Relaxed surfaces of Sc7B12BiPb (P3m1)

Miller indices refer to the conventional cell with roughly a = 3.2 Å, c = 29.7 Å. A slab's termination, or an adsorbate's site, needn't be the most stable one. Unless it was free, the lattice is the bulk crystal's, which may come from another functional.

A (0001) slab (12 B, 1 Bi, 1 Pb and 7 Sc atoms), relaxed in r2SCAN+rVV10 with the first 17 atoms held:
21
Lattice="3.1757 0 0 -1.5878 2.7502 0 0 0 41.0822" pbc="T T F"
B 1.588 0.917 11.801
B 0 1.833 11.804
Sc 0 0 13.586
B 1.588 0.917 15.325
B 0 1.833 15.324
Sc 0 0 17.08
B 1.588 0.917 18.833
B 0 1.833 18.833
Sc 0 0 20.585
B 1.588 0.917 22.338
B 0 1.833 22.338
Sc 0 0 24.091
B 1.588 0.917 25.845
B 0 1.833 25.845
Sc 0 0 27.585
B 1.588 0.917 29.373
B 0 1.833 29.362
Pb 0 1.833 7.432
Sc 0 0 10.13
Sc 0 0 31.029
Bi 0 1.833 33.621

A (01-13) slab (48 B, 4 Bi, 4 Pb and 28 Sc atoms), relaxed in r2SCAN+rVV10 with the first 31 atoms held:
84
Lattice="3.1757 0 0 -1.5878 30.8513 0 0 0 25.6089" pbc="T T F"
B 0 2.67 11.038
B 1.588 6.294 10.984
B 1.588 26.273 11.147
B 0 22.635 11.205
Sc 0 8.216 11.402
Sc 0 28.21 11.561
B 1.588 10.174 11.809
B 1.588 2.915 11.921
B 1.588 30.143 11.975
B 1.588 22.877 12.089
Sc 0 4.849 12.336
Pb 0 18.44 12.369
Sc 0 24.843 12.495
B 0 10.43 12.69
B 1.588 6.785 12.75
B 1.588 26.763 12.914
B 0 30.389 12.859
Sc 1.588 12.266 13.132
Sc 0 1.471 13.274
Bi 0 15.024 13.318
Sc 0 21.515 13.419
B 0 7.03 13.634
B 1.588 3.405 13.688
B 0 27.009 13.797
B 1.588 23.371 13.855
Sc 1.588 8.951 14.052
Sc 1.588 28.945 14.211
B 0 10.909 14.46
B 1.588 0.028 14.626
B 0 3.65 14.571
B 0 23.613 14.739
Bi 0 13.157 7.423
B 1.588 5.491 7.818
Sc 1.588 10.622 7.831
Sc 0 20.363 7.907
B 1.588 25.513 7.99
Sc 0 0.072 8.053
B 0 5.614 8.268
B 0 25.624 8.433
B 1.588 1.737 8.619
Sc 1.588 7.584 8.828
B 1.588 21.762 8.78
Sc 1.588 27.642 8.95
B 0 9.471 9.243
B 0 2.094 9.318
Pb 1.588 17.836 9.287
B 0 29.468 9.42
B 0 22.081 9.519
Sc 1.588 4.024 9.674
Sc 1.588 24.03 9.834
B 0 6.07 10.112
B 1.588 9.716 10.081
B 1.588 29.686 10.245
B 0 26.066 10.27
Sc 0 11.58 10.434
Bi 1.588 14.265 10.425
Sc 1.588 0.72 10.724
Sc 1.588 20.709 10.852
Sc 1.588 5.605 14.889
Sc 1.588 25.584 15.053
B 1.588 11.168 15.332
Pb 1.588 19.239 15.297
B 0 7.492 15.367
B 0 0.235 15.504
B 0 27.475 15.523
Sc 0 13.142 15.806
Sc 1.588 2.296 15.935
B 1.588 7.714 16.194
Sc 1.588 22.351 16.195
B 0 4.229 16.294
Bi 1.588 15.871 16.306
B 1.588 27.69 16.351
B 0 24.215 16.465
Sc 0 9.561 16.655
Sc 0 29.517 16.823
B 1.588 4.586 16.993
B 1.588 11.591 17.161
B 1.588 24.587 17.163
B 0 0.685 17.339
Sc 0 6.258 17.557
B 0 11.687 17.613
Sc 0 26.253 17.722
B 1.588 0.806 17.778
Pb 0 20.103 18.056

A (10-13) slab (48 B, 4 Bi, 4 Pb and 28 Sc atoms), relaxed in r2SCAN+rVV10 with the first 31 atoms held:
84
Lattice="3.1757 0 0 1.5878 30.8513 0 0 0 25.6092" pbc="T T F"
B 1.588 22.35 10.984
B 3.176 25.976 11.038
B 1.588 2.371 11.147
B 3.176 6.006 11.204
Sc 3.176 20.43 11.402
Sc 3.176 0.436 11.561
B 1.588 18.467 11.809
B 1.588 25.731 11.922
B 3.176 29.353 11.976
B 1.588 5.771 12.091
Bi 3.176 10.12 12.346
Sc 3.176 23.797 12.336
Sc 3.176 3.803 12.496
B 3.176 18.219 12.691
B 1.588 21.859 12.75
B 1.588 1.881 12.914
B 1.588 29.108 12.859
Sc 1.588 16.367 13.129
Pb 3.176 13.537 13.294
Sc 3.176 27.174 13.274
Sc 3.176 7.117 13.416
B 3.176 21.615 13.634
B 1.588 25.24 13.688
B 3.176 1.636 13.797
B 1.588 5.271 13.854
Sc 1.588 19.694 14.052
Sc 3.176 30.552 14.211
B 3.176 17.732 14.459
B 3.176 24.995 14.572
B 1.588 28.618 14.626
B 3.176 5.036 14.741
Pb 3.176 15.255 7.509
Sc 3.176 8.199 7.806
B 1.588 23.139 7.819
Sc 1.588 17.938 7.888
B 1.588 3.131 7.991
Sc 3.176 28.572 8.053
B 3.176 23.021 8.267
B 3.176 3.017 8.431
B 1.588 26.905 8.619
B 1.588 6.836 8.764
Sc 1.588 21.041 8.824
Sc 1.588 1.001 8.95
Bi 1.588 10.646 8.859
B 3.176 19.15 9.241
B 3.176 26.548 9.317
B 1.588 30.024 9.42
B 3.176 6.552 9.507
Sc 1.588 24.616 9.673
Sc 1.588 4.613 9.839
B 1.588 18.922 10.09
B 3.176 22.571 10.112
B 3.176 29.809 10.245
B 3.176 2.571 10.269
Pb 1.588 14.184 10.273
Sc 3.176 17.047 10.439
Sc 1.588 27.924 10.724
Sc 1.588 7.967 10.804
Sc 1.588 23.039 14.889
Sc 1.588 3.058 15.049
Bi 1.588 9.344 15.252
B 1.588 17.49 15.329
B 3.176 21.153 15.369
B 3.176 1.168 15.523
B 3.176 28.409 15.503
Sc 3.176 15.545 15.769
Sc 1.588 26.349 15.935
Pb 1.588 12.662 16.079
Sc 1.588 6.286 16.247
B 1.588 20.931 16.195
B 1.588 0.949 16.349
B 3.176 24.418 16.295
B 3.176 4.404 16.462
Sc 3.176 19.081 16.66
Sc 1.588 29.975 16.822
B 1.588 24.061 16.993
B 1.588 4.025 17.163
B 1.588 17.047 17.155
B 3.176 27.958 17.34
B 3.176 16.941 17.6
Sc 3.176 22.386 17.557
Sc 3.176 2.378 17.727
B 1.588 27.837 17.78
Bi 3.176 8.324 17.999

A (01-14) slab (60 B, 5 Bi, 5 Pb and 35 Sc atoms), relaxed in r2SCAN+rVV10 with the first 36 atoms held:
105
Lattice="3.1757 0 0 0 31.6977 0 0 0 27.7171" pbc="T T F"
B 0 1.008 11.532
B 1.588 8.55 11.673
B 0 25.492 12.246
Sc 0 19.986 12.329
B 1.588 1.326 12.392
B 0 8.878 12.529
Sc 1.588 27.456 12.497
Sc 0 3.288 12.643
B 1.588 21.871 12.609
B 0 29.418 12.748
Sc 1.588 10.745 12.816
Bi 0 13.509 12.771
B 1.588 5.251 12.894
B 0 22.187 13.469
B 1.588 29.736 13.608
Sc 1.588 24.179 13.71
B 0 5.569 13.754
Sc 0 0 13.86
Sc 1.588 7.519 14.01
B 0 26.127 13.966
B 1.588 1.962 14.111
Pb 1.588 17.788 14.12
B 0 9.505 14.253
B 1.588 26.446 14.826
Sc 1.588 20.941 14.908
B 0 2.28 14.971
B 1.588 9.833 15.109
Sc 0 28.411 15.076
Sc 1.588 4.242 15.222
B 0 22.826 15.188
Bi 1.588 14.464 15.35
B 1.588 30.373 15.328
Sc 0 11.7 15.395
B 0 6.206 15.473
B 1.588 23.141 16.049
B 0 30.691 16.187
Bi 0 11.125 7.081
Sc 0 1.509 7.564
Sc 1.588 8.591 7.679
B 1.588 20.199 7.821
B 0 27.77 7.944
B 1.588 3.226 7.992
B 0 20.347 8.254
B 1.588 27.926 8.371
Sc 1.588 22.451 8.541
B 0 3.644 8.669
Pb 1.588 15.601 8.697
Sc 0 29.988 8.713
Sc 1.588 5.565 8.884
B 1.588 0.156 9.041
B 0 24.139 9.094
B 0 7.576 9.176
B 0 0.43 9.849
Sc 1.588 18.97 9.773
B 1.588 24.513 9.75
Bi 1.588 12.469 9.9
Sc 0 26.456 9.924
B 1.588 7.898 9.99
B 0 20.928 10.047
Sc 1.588 2.367 10.17
Sc 0 9.791 10.165
B 1.588 28.52 10.166
B 0 4.346 10.358
B 1.588 21.229 10.889
B 0 28.807 11.012
B 1.588 4.656 11.201
Sc 0 23.191 11.214
Pb 0 16.726 11.343
Sc 1.588 30.756 11.286
B 1.588 25.199 11.426
Sc 0 6.572 11.452
B 1.588 6.496 16.293
Sc 0 25.133 16.26
Sc 1.588 0.941 16.433
Sc 0 8.511 16.509
B 1.588 27.039 16.52
B 0 2.889 16.707
B 1.588 10.465 16.838
Pb 0 18.799 16.984
B 0 27.351 17.364
Sc 1.588 29.327 17.55
B 1.588 3.177 17.552
Sc 0 21.9 17.564
B 0 10.794 17.674
B 1.588 23.813 17.721
Sc 0 5.238 17.795
B 0 31.266 17.871
B 1.588 7.178 17.967
Sc 1.588 12.763 18.001
Bi 0 15.496 18.188
B 0 7.554 18.62
B 0 24.112 18.551
B 1.588 31.54 18.679
Sc 1.588 26.125 18.837
Sc 0 1.707 19.006
B 0 28.051 19.052
Sc 1.588 9.236 19.172
B 1.588 3.769 19.349
B 0 11.337 19.486
B 1.588 28.468 19.73
B 0 3.925 19.775
Pb 1.588 19.985 19.788
B 1.588 11.465 19.922
Sc 1.588 23.047 19.986
Sc 0 30.187 20.156

A (10-14) slab (60 B, 5 Bi, 5 Pb and 35 Sc atoms), relaxed in r2SCAN+rVV10 with the first 36 atoms held:
105
Lattice="3.1757 0 0 0 31.6977 0 0 0 27.7199" pbc="T T F"
B 0 26.873 11.533
B 1.588 19.326 11.673
B 0 2.388 12.248
Sc 0 7.882 12.326
B 1.588 26.555 12.393
Sc 1.588 0.424 12.498
B 0 19.005 12.532
B 1.588 6.005 12.609
Sc 0 24.593 12.645
Pb 0 14.289 12.742
B 0 30.16 12.75
Sc 1.588 17.123 12.813
B 1.588 22.628 12.895
B 0 5.697 13.472
B 1.588 29.842 13.61
Sc 1.588 3.701 13.711
B 0 22.31 13.755
Sc 0 27.88 13.861
B 0 1.752 13.967
Sc 1.588 20.361 14.011
Bi 1.588 10.009 14.09
B 1.588 25.918 14.113
B 0 18.372 14.253
B 1.588 1.433 14.827
Sc 1.588 6.927 14.905
B 0 25.6 14.973
B 1.588 18.051 15.111
Sc 0 31.168 15.078
B 0 5.05 15.188
Sc 1.588 23.638 15.224
Pb 1.588 13.334 15.321
B 1.588 29.206 15.329
Sc 0 16.168 15.392
B 0 21.673 15.474
B 1.588 4.742 16.051
B 0 28.887 16.189
Pb 0 16.581 7.115
Sc 0 26.36 7.565
Sc 1.588 19.228 7.7
B 1.588 7.647 7.784
B 0 0.104 7.945
B 1.588 24.64 7.993
B 0 7.512 8.227
B 1.588 31.647 8.372
Sc 1.588 5.418 8.54
Bi 1.588 12.034 8.578
B 0 24.224 8.671
Sc 0 29.584 8.714
Sc 1.588 22.296 8.887
B 1.588 27.719 9.041
B 0 3.733 9.099
B 0 20.273 9.183
Sc 1.588 8.918 9.696
B 1.588 3.361 9.752
Pb 1.588 15.192 9.766
B 0 27.444 9.849
Sc 0 1.419 9.925
B 0 6.958 10.03
B 1.588 19.967 9.997
Sc 0 18.037 10.178
Sc 1.588 25.505 10.171
B 1.588 31.056 10.168
B 0 23.527 10.359
B 1.588 6.665 10.878
B 0 30.768 11.013
Sc 0 4.693 11.21
B 1.588 23.217 11.202
Bi 0 11.121 11.305
Sc 1.588 28.819 11.287
B 1.588 2.679 11.428
Sc 0 21.302 11.452
Sc 0 2.745 16.265
B 1.588 21.38 16.297
Sc 1.588 26.937 16.434
B 1.588 0.836 16.52
Sc 0 19.369 16.509
B 0 24.988 16.709
B 1.588 17.407 16.83
Bi 0 8.987 16.949
B 0 0.524 17.364
Sc 0 5.956 17.565
B 1.588 24.699 17.554
Sc 1.588 30.246 17.551
B 1.588 4.054 17.726
B 0 17.085 17.666
Sc 0 22.633 17.799
Sc 1.588 15.107 17.93
B 0 28.308 17.872
B 1.588 20.689 17.971
Pb 0 12.226 18.09
B 0 3.76 18.557
B 0 20.311 18.628
B 1.588 28.033 18.679
Sc 1.588 1.739 18.838
Sc 0 26.169 19.007
B 0 31.518 19.053
Sc 1.588 18.622 19.174
B 1.588 24.106 19.35
B 0 16.505 19.452
B 1.588 31.101 19.732
Bi 1.588 7.674 19.814
B 0 23.951 19.776
B 1.588 16.364 19.879
Sc 1.588 4.75 20.016
Sc 0 29.384 20.158

A (01-13) slab (48 B, 4 Bi, 4 Pb and 28 Sc atoms), relaxed in r2SCAN+rVV10 with the first 32 atoms held:
84
Lattice="3.1757 0 0 -1.5878 30.8513 0 0 0 25.609" pbc="T T F"
B 1.588 10.174 10.872
B 1.588 2.915 10.983
B 1.588 30.143 11.037
B 1.588 22.877 11.151
Sc 0 4.849 11.398
Pb 0 18.44 11.431
Sc 0 24.843 11.557
B 1.588 6.785 11.812
B 0 10.43 11.752
B 0 30.389 11.921
B 1.588 26.763 11.976
Sc 1.588 12.266 12.194
Sc 0 1.471 12.336
Bi 0 15.024 12.38
Sc 0 21.515 12.481
B 0 7.03 12.696
B 1.588 3.405 12.75
B 1.588 23.371 12.917
B 0 27.009 12.859
Sc 1.588 8.951 13.114
Sc 1.588 28.945 13.273
B 0 10.909 13.522
B 0 3.65 13.633
B 1.588 0.028 13.688
B 0 23.613 13.801
Sc 1.588 5.584 14.048
Pb 1.588 19.175 14.082
Sc 1.588 25.578 14.207
B 1.588 11.165 14.402
B 0 7.52 14.462
B 0 0.273 14.571
B 0 27.498 14.626
B 1.588 2.136 7.832
Sc 1.588 7.548 7.886
B 1.588 22.058 8.017
Sc 1.588 27.532 8.053
B 0 2.257 8.27
B 0 9.227 8.441
B 0 22.184 8.463
B 0 29.208 8.618
Sc 1.588 4.277 8.785
Pb 1.588 17.313 8.76
Sc 1.588 24.216 8.943
B 1.588 9.594 9.135
B 0 6.105 9.256
Bi 1.588 14.059 9.306
B 1.588 29.566 9.313
Sc 0 11.445 9.45
B 0 26.077 9.412
Sc 1.588 0.646 9.673
Sc 1.588 20.717 9.882
B 0 2.707 10.106
B 1.588 6.323 10.083
B 1.588 26.3 10.237
B 0 22.654 10.278
Sc 0 8.213 10.55
Sc 0 28.186 10.72
Sc 0 13.139 14.786
Sc 1.588 2.221 14.885
Sc 1.588 22.179 15.158
B 1.588 7.725 15.342
B 0 4.109 15.364
Bi 1.588 15.857 15.479
B 0 24.068 15.518
B 1.588 27.713 15.5
Sc 0 9.783 15.779
Sc 0 29.762 15.94
B 1.588 11.712 16.096
B 1.588 4.325 16.189
B 0 0.845 16.292
B 1.588 24.272 16.376
Sc 0 6.154 16.659
B 0 12.025 16.809
Sc 0 26.17 16.792
B 1.588 1.203 16.99
Pb 0 19.971 17.1
B 1.588 8.17 17.175
B 1.588 28.159 17.341
Sc 0 2.869 17.556
B 0 8.287 17.618
Sc 0 23.03 17.664
Sc 1.588 13.433 17.756
B 0 28.275 17.788
Bi 0 16.05 18.517

A (01-11) slab (48 B, 4 Bi, 4 Pb and 28 Sc atoms), relaxed in r2SCAN+rVV10 with the first 32 atoms held:
84
Lattice="3.1757 0 0 -1.5878 29.8545 0 0 0 25.7505" pbc="T T F"
Sc 0 23.138 10.833
B 0 2.083 10.94
B 1.588 9.173 11.205
Sc 0 19.7 11.151
B 1.588 28.447 11.263
B 1.588 5.66 11.53
B 1.588 24.954 11.586
B 1.588 2.168 11.853
B 1.588 21.448 11.91
Sc 0 10.902 11.965
B 0 28.532 12.176
Sc 0 7.477 12.282
Pb 1.588 17.113 12.311
B 0 25.039 12.499
Sc 0 3.997 12.604
Bi 1.588 13.583 12.638
B 0 21.53 12.823
Sc 0 0.507 12.927
B 1.588 9.331 13.031
Sc 1.588 26.871 13.25
B 1.588 5.829 13.355
Sc 1.588 23.392 13.572
B 1.588 2.337 13.678
B 0 9.427 13.943
Sc 1.588 19.954 13.89
B 0 28.701 14.001
B 0 5.913 14.268
B 0 25.207 14.325
B 0 2.421 14.591
B 0 21.702 14.649
Sc 1.588 11.155 14.704
B 1.588 28.785 14.914
Sc 0 0.009 7.537
Sc 1.588 26.373 7.895
B 1.588 8.965 7.959
Sc 1.588 22.942 8.215
B 1.588 5.368 8.272
B 1.588 1.561 8.385
B 0 9.021 8.431
Sc 1.588 19.588 8.421
B 0 28.152 8.608
B 0 5.393 8.75
B 0 24.714 8.914
B 0 1.791 9.138
Pb 0 16.991 9.245
B 0 21.251 9.226
Sc 1.588 10.838 9.283
B 1.588 28.247 9.459
Sc 1.588 7.288 9.584
Bi 0 13.434 9.569
Sc 1.588 3.625 9.847
B 1.588 24.797 9.788
B 1.588 21.311 10.104
Sc 1.588 0.193 10.273
B 0 9.132 10.307
Sc 0 26.608 10.534
B 0 5.559 10.636
Sc 1.588 7.738 15.005
Pb 0 17.252 15.249
B 1.588 25.27 15.215
Sc 1.588 4.308 15.254
B 1.588 21.703 15.553
Sc 1.588 0.88 15.679
Bi 0 13.757 15.68
B 0 9.554 15.761
Sc 0 27.107 15.916
B 0 6.1 16.067
Sc 0 23.562 16.271
B 0 2.71 16.39
B 1.588 9.641 16.636
Sc 0 19.995 16.613
B 1.588 28.975 16.787
B 1.588 6.196 16.922
B 1.588 2.936 17.144
B 1.588 25.44 17.099
B 0 28.999 17.271
B 1.588 21.833 17.425
Sc 0 7.935 17.642
Sc 0 11.268 17.559
B 0 25.49 17.583
B 0 21.887 17.896
Sc 0 4.479 17.996
Pb 1.588 17.304 18.151
Bi 1.588 13.664 18.811

A (10-11) slab (48 B, 4 Bi, 4 Pb and 28 Sc atoms), relaxed in r2SCAN+rVV10 with the first 36 atoms held:
84
Lattice="3.1757 0 0 1.5878 29.8545 0 0 0 27.865" pbc="T T F"
B 1.588 27.434 11.749
B 1.588 8.149 11.806
Sc 3.176 18.687 11.86
B 3.176 1.07 12.072
Bi 1.588 12.401 12.199
Sc 3.176 22.125 12.178
B 3.176 4.562 12.395
Pb 1.588 15.931 12.526
Sc 3.176 25.605 12.5
B 3.176 8.075 12.72
Sc 3.176 29.094 12.823
B 1.588 20.266 12.927
Sc 1.588 2.731 13.146
B 1.588 23.771 13.251
Sc 1.588 6.21 13.468
B 1.588 27.265 13.575
Sc 1.588 9.635 13.785
B 3.176 20.179 13.84
B 3.176 0.901 13.897
B 3.176 4.393 14.221
B 3.176 23.688 14.164
B 3.176 7.896 14.545
B 3.176 27.181 14.487
Sc 1.588 18.434 14.599
B 1.588 0.816 14.81
Bi 3.176 12.147 14.938
Sc 1.588 21.872 14.917
B 1.588 4.308 15.133
Sc 1.588 25.351 15.239
Pb 3.176 15.678 15.265
B 1.588 7.822 15.458
Sc 1.588 28.841 15.562
B 3.176 20.013 15.666
Sc 3.176 2.477 15.885
B 3.176 23.518 15.99
Sc 3.176 5.957 16.207
B 1.588 20.774 7.889
B 3.176 20.732 8.35
B 3.176 1.277 8.813
B 3.176 4.853 9.136
Sc 1.588 18.865 9.168
B 1.588 1.218 9.28
B 3.176 8.458 9.473
Sc 1.588 22.468 9.513
B 1.588 4.805 9.618
Pb 3.176 16.151 9.611
Sc 1.588 25.835 9.879
B 1.588 8.42 9.951
Sc 1.588 29.202 10.134
B 3.176 20.543 10.215
Sc 3.176 2.944 10.465
B 3.176 24.061 10.595
Sc 3.176 6.51 10.773
B 3.176 27.464 10.896
Sc 3.176 10.016 11.142
B 1.588 20.45 11.115
B 1.588 1.092 11.175
B 1.588 4.632 11.503
B 1.588 23.966 11.468
B 3.176 27.051 16.314
B 1.588 19.885 16.52
B 1.588 0.692 16.594
Sc 3.176 9.409 16.581
B 1.588 4.135 16.925
B 1.588 23.41 16.879
B 1.588 26.987 17.21
B 1.588 7.599 17.266
Sc 3.176 18.237 17.345
B 3.176 0.636 17.471
Sc 3.176 21.522 17.567
B 3.176 4.054 17.803
Sc 3.176 25.116 17.939
B 3.176 7.499 18.142
Bi 1.588 11.773 18.131
Pb 1.588 15.504 18.216
Sc 3.176 28.751 18.233
Sc 1.588 2.247 18.497
Sc 1.588 5.653 18.818
B 1.588 23.191 18.762
B 1.588 26.868 19.095
B 3.176 23.153 19.229
Sc 1.588 8.874 19.397
B 3.176 26.824 19.557
Bi 3.176 10.791 21.181

A (10-10) slab (48 B, 4 Bi, 4 Pb and 28 Sc atoms), relaxed in r2SCAN+rVV10 with the first 42 atoms held:
84
Lattice="3.1757 0 0 0 29.7275 0 0 0 26.8177" pbc="T T F"
B 1.588 1.753 11.117
B 1.588 5.26 11.117
B 1.588 8.788 11.117
B 1.588 20.943 11.117
B 1.588 24.467 11.117
B 1.588 27.975 11.117
Sc 0 0 12.034
Sc 0 3.506 12.034
Sc 0 7 12.034
Sc 0 10.439 12.034
Sc 0 19.276 12.034
Sc 0 22.728 12.034
Sc 0 26.223 12.034
B 1.588 1.753 12.95
B 1.588 5.26 12.95
B 1.588 8.777 12.95
Bi 1.588 13.047 12.95
Pb 1.588 16.593 12.95
B 1.588 20.946 12.95
B 1.588 24.467 12.95
B 1.588 27.975 12.95
B 0 1.753 13.867
B 0 5.26 13.867
B 0 8.788 13.867
B 0 20.943 13.867
B 0 24.467 13.867
B 0 27.975 13.867
Sc 1.588 0 14.784
Sc 1.588 3.506 14.784
Sc 1.588 7 14.784
Sc 1.588 10.439 14.784
Sc 1.588 19.276 14.784
Sc 1.588 22.728 14.784
Sc 1.588 26.223 14.784
B 0 1.753 15.701
B 0 5.26 15.701
B 0 8.777 15.701
Bi 0 13.047 15.701
Pb 0 16.593 15.701
B 0 20.946 15.701
B 0 24.467 15.701
B 0 27.975 15.701
B 1.588 1.66 7.855
B 1.588 5.263 7.85
B 1.588 8.882 7.865
B 1.588 20.93 7.889
B 0 1.646 8.325
B 0 5.258 8.334
B 0 8.893 8.34
B 0 20.947 8.345
Sc 1.588 3.475 9.342
Sc 1.588 7.062 9.328
Sc 1.588 22.794 9.33
Sc 1.588 29.587 9.346
Sc 1.588 10.626 9.354
Sc 1.588 19.156 9.353
Sc 1.588 26.208 9.394
Bi 0 13.158 9.825
Pb 0 16.526 9.99
B 0 1.694 10.221
B 0 5.255 10.223
B 0 8.829 10.221
B 0 20.962 10.219
B 0 24.499 10.257
B 0 27.925 10.264
B 1.588 1.808 16.558
B 1.588 5.27 16.571
B 1.588 8.776 16.58
B 1.588 20.89 16.564
B 1.588 24.434 16.597
B 1.588 28.017 16.599
Sc 0 3.519 17.424
Sc 0 6.988 17.42
Sc 0 0.133 17.47
Sc 0 19.321 17.531
Sc 0 22.617 17.455
Sc 0 26.221 17.497
Sc 0 10.377 17.588
B 1.588 24.385 18.492
B 1.588 28.065 18.49
Pb 1.588 16.606 18.632
Bi 1.588 12.707 18.89
B 0 24.389 18.962
B 0 28.06 18.956

A (10-12) slab (48 B, 4 Bi, 4 Pb and 28 Sc atoms), relaxed in r2SCAN+rVV10 with the first 47 atoms held:
84
Lattice="3.1757 0 0 0 30.2321 0 0 0 29.6888" pbc="T T F"
B 0 0.056 12.071
Sc 1.588 5.382 12.124
Pb 1.588 15.148 12.067
Sc 0 21.348 12.281
B 1.588 26.675 12.335
B 0 3.504 12.709
Sc 1.588 8.764 12.75
B 1.588 19.429 12.859
Sc 0 24.784 12.917
B 1.588 30.121 12.972
B 0 6.963 13.349
B 1.588 22.891 13.499
B 1.588 3.337 13.61
Sc 0 28.23 13.555
B 0 19.259 13.76
Bi 0 11.162 14.126
B 1.588 26.341 14.138
Sc 0 1.446 14.193
B 1.588 6.807 14.252
Sc 1.588 17.453 14.358
B 0 22.725 14.401
Sc 0 4.881 14.828
Pb 0 14.648 14.771
B 1.588 29.787 14.775
Sc 1.588 20.848 14.986
B 0 26.174 15.039
B 1.588 3.004 15.413
Sc 0 8.264 15.454
B 0 18.929 15.563
Sc 1.588 24.284 15.622
B 0 29.621 15.677
B 1.588 6.463 16.053
B 0 22.39 16.203
B 0 2.837 16.315
Sc 1.588 27.73 16.259
B 1.588 18.759 16.464
Bi 1.588 10.661 16.83
B 0 25.84 16.842
Sc 1.588 0.945 16.897
B 0 6.307 16.957
Sc 0 16.952 17.062
B 1.588 22.224 17.105
Sc 1.588 4.381 17.533
Pb 1.588 14.147 17.475
B 0 29.287 17.48
Sc 0 20.348 17.69
B 1.588 25.674 17.743
B 1.588 20.441 7.868
B 0 20.354 8.329
Sc 1.588 18.42 8.949
Pb 0 15.694 9.161
B 1.588 0.403 9.74
Sc 1.588 21.954 9.657
B 0 0.304 10.201
B 0 19.98 10.167
Sc 1.588 25.259 10.329
B 1.588 3.9 10.351
B 0 3.812 10.839
B 0 23.428 10.884
Sc 1.588 28.595 10.891
B 1.588 7.38 10.967
B 1.588 19.79 11.058
Sc 1.588 1.908 11.541
B 0 7.326 11.469
B 0 26.789 11.487
Sc 0 17.972 11.599
B 1.588 23.251 11.743
B 0 2.495 18.084
Sc 1.588 7.776 18.224
Sc 0 23.809 18.29
B 1.588 29.179 18.331
B 0 5.907 18.732
Sc 0 27.366 18.922
B 1.588 2.335 18.95
B 1.588 21.868 18.987
Sc 0 0.469 19.486
B 0 21.805 19.472
B 1.588 5.733 19.595
B 1.588 25.423 19.611
Bi 0 9.943 19.969
Sc 0 3.831 20.107
B 0 25.333 20.073
Sc 0 6.978 20.978
Bi 1.588 8.681 22.955

A (01-12) slab (48 B, 4 Bi, 4 Pb and 28 Sc atoms), relaxed in r2SCAN+rVV10 with the first 47 atoms held:
84
Lattice="3.1757 0 0 0 30.2321 0 0 0 29.7041" pbc="T T F"
Bi 1.588 13.997 12.082
Sc 1.588 23.85 12.123
B 0 29.176 12.07
B 1.588 2.558 12.334
Sc 0 7.884 12.281
B 0 25.726 12.708
Sc 1.588 20.455 12.752
Sc 0 4.448 12.916
B 1.588 9.798 12.859
B 1.588 29.343 12.972
B 0 22.265 13.349
B 1.588 6.34 13.499
Sc 0 1.001 13.554
B 1.588 25.894 13.61
B 0 9.976 13.758
B 1.588 2.891 14.137
Pb 0 17.984 14.141
Sc 0 27.787 14.192
B 1.588 22.429 14.251
B 0 6.506 14.4
Sc 1.588 11.766 14.359
Bi 0 14.498 14.786
Sc 0 24.351 14.828
B 1.588 29.677 14.774
B 0 3.058 15.038
Sc 1.588 8.384 14.985
B 1.588 26.227 15.413
Sc 0 20.955 15.456
Sc 1.588 4.948 15.621
B 0 10.299 15.563
B 0 29.844 15.676
B 1.588 22.765 16.053
B 0 6.84 16.203
Sc 1.588 1.501 16.259
B 0 26.394 16.314
B 1.588 10.476 16.462
B 0 3.392 16.841
Pb 1.588 18.484 16.845
Sc 1.588 28.287 16.896
B 0 22.929 16.955
B 1.588 7.007 17.104
Sc 0 12.267 17.063
Bi 1.588 14.998 17.49
Sc 1.588 24.851 17.532
B 0 30.177 17.479
B 1.588 3.558 17.742
Sc 0 8.884 17.689
B 1.588 9.018 7.855
B 0 9.118 8.321
B 1.588 5.449 8.492
B 0 5.529 8.966
Sc 1.588 10.996 9.027
B 1.588 1.899 9.135
Bi 0 13.602 9.101
B 0 1.968 9.601
Sc 1.588 7.487 9.622
B 0 9.397 10.186
Sc 1.588 3.948 10.275
B 0 5.855 10.825
Sc 1.588 0.391 10.924
B 1.588 21.848 10.979
B 1.588 9.535 11.076
B 0 2.352 11.462
B 0 21.939 11.463
Sc 1.588 27.282 11.592
B 1.588 6.017 11.71
Sc 0 11.32 11.668
B 0 26.697 18.11
Sc 0 5.429 18.224
Sc 1.588 21.38 18.189
B 1.588 0.135 18.356
B 0 23.234 18.7
Sc 0 2.102 18.887
B 1.588 26.848 18.998
B 1.588 23.363 19.567
Sc 0 28.76 19.562
Pb 0 19.073 20.023
Sc 0 25.218 20.15
B 1.588 0.517 20.213
B 0 0.595 20.672
Sc 0 22.103 20.879
B 1.588 27.134 20.871
B 0 27.22 21.334
Pb 1.588 20.06 22.848
